Relaxed crystal structures

KSnP (P63mc), relaxed in r2SCAN+rVV10:
{"group": "P6_3mc", "cell": {"a": 3.989, "c": 12.645}, "sites": [["K", "2b", "1/3", "2/3", 0], ["Sn", "2a", 0, 0, 0.2245], ["P", "2b", "1/3", "2/3", 0.3244]]}

NaSnP (P63mc), relaxed in r2SCAN+rVV10:
{"group": "P6_3mc", "cell": {"a": 3.887, "c": 11.528}, "sites": [["Na", "2b", "1/3", "2/3", 0], ["Sn", "2a", 0, 0, 0.2217], ["P", "2b", "1/3", "2/3", 0.3355]]}

AgSiP (R3m), relaxed in r2SCAN+rVV10:
{"group": "R3m", "cell": {"a": 3.461, "c": 17.696}, "sites": [["Ag", "3a", 0, 0, 0], ["Si", "3a", 0, 0, 0.1363], ["P", "3a", 0, 0, 0.8629]]}

Li2Zn2In3P5 (I-4m2), relaxed in r2SCAN+rVV10:
{"group": "I-4m2", "cell": {"a": 4.062, "c": 29.661}, "sites": [["In", "2a", 0, 0, 0], ["In", "4e", 0, 0, 0.1993], ["Zn", "4e", 0, 0, 0.4005], ["Li", "4e", 0, 0, 0.0996], ["P", "4f", 0, 0.5, 0.0532], ["P", "4f", 0, 0.5, 0.6459], ["P", "2c", 0, 0.5, 0.25]]}

Li2Zn2Ga3P5 (I-4m2), relaxed in r2SCAN+rVV10:
{"group": "I-4m2", "cell": {"a": 3.898, "c": 27.915}, "sites": [["Ga", "2a", 0, 0, 0], ["Ga", "4e", 0, 0, 0.2022], ["Zn", "4e", 0, 0, 0.3991], ["Li", "4e", 0, 0, 0.1011], ["P", "4f", 0, 0.5, 0.0495], ["P", "4f", 0, 0.5, 0.6525], ["P", "2c", 0, 0.5, 0.25]]}

Li2Mg2In3P5 (I-4m2), relaxed in r2SCAN+rVV10:
{"group": "I-4m2", "cell": {"a": 4.199, "c": 29.524}, "sites": [["In", "2a", 0, 0, 0], ["In", "4e", 0, 0, 0.4015], ["Mg", "4e", 0, 0, 0.1974], ["Li", "4e", 0, 0, 0.2979], ["P", "4f", 0, 0.5, 0.0493], ["P", "4f", 0, 0.5, 0.6501], ["P", "2c", 0, 0.5, 0.25]]}

Li4Zn7Sn3P10 (C2), relaxed in r2SCAN+rVV10:
{"group": "C2", "cell": {"a": 5.648, "b": 28.397, "c": 5.647, "beta": 89.99}, "sites": [["Sn", "2a", 0, 0, 0], ["Zn", "2b", 0, 0.4999, 0.5], ["Sn", "2b", 0, 0.0971, 0.5], ["Zn", "2a", 0, 0.6007, 0], ["Sn", "2a", 0, 0.4027, 0], ["Zn", "2b", 0, 0.8991, 0.5], ["Zn", "2a", 0, 0.1977, 0], ["Zn", "2b", 0, 0.6976, 0.5], ["Li", "2b", 0, 0.2028, 0.5], ["Li", "2a", 0, 0.702, 0], ["Zn", "2a", 0, 0.8025, 0], ["Zn", "2b", 0, 0.302, 0.5], ["Li", "2b", 0, 0.7979, 0.5], ["Li", "2a", 0, 0.2971, 0], ["P", "4c", 0.276, 0.0495, 0.2471], ["P", "4c", 0.2467, 0.9504, 0.7243], ["P", "4c", 0.2542, 0.1501, 0.7538], ["P", "4c", 0.2466, 0.8497, 0.2547], ["P", "4c", 0.2525, 0.25, 0.2498]]}

Li4Zn7Ge3P10 (C2), relaxed in r2SCAN+rVV10:
{"group": "C2", "cell": {"a": 5.54, "b": 27.397, "c": 5.539, "beta": 89.99}, "sites": [["Ge", "2a", 0, 0, 0], ["Zn", "2b", 0, 0.4998, 0.5], ["Ge", "2b", 0, 0.0955, 0.5], ["Zn", "2a", 0, 0.5954, 0], ["Ge", "2a", 0, 0.4043, 0], ["Zn", "2b", 0, 0.9045, 0.5], ["Zn", "2a", 0, 0.1949, 0], ["Zn", "2b", 0, 0.6958, 0.5], ["Li", "2b", 0, 0.2014, 0.5], ["Li", "2a", 0, 0.6984, 0], ["Zn", "2a", 0, 0.8056, 0], ["Zn", "2b", 0, 0.3035, 0.5], ["Li", "2b", 0, 0.8012, 0.5], ["Li", "2a", 0, 0.2986, 0], ["P", "4c", 0.2471, 0.0477, 0.2518], ["P", "4c", 0.2512, 0.9521, 0.7535], ["P", "4c", 0.2481, 0.145, 0.7429], ["P", "4c", 0.2578, 0.8549, 0.2496], ["P", "4c", 0.2561, 0.25, 0.2484]]}
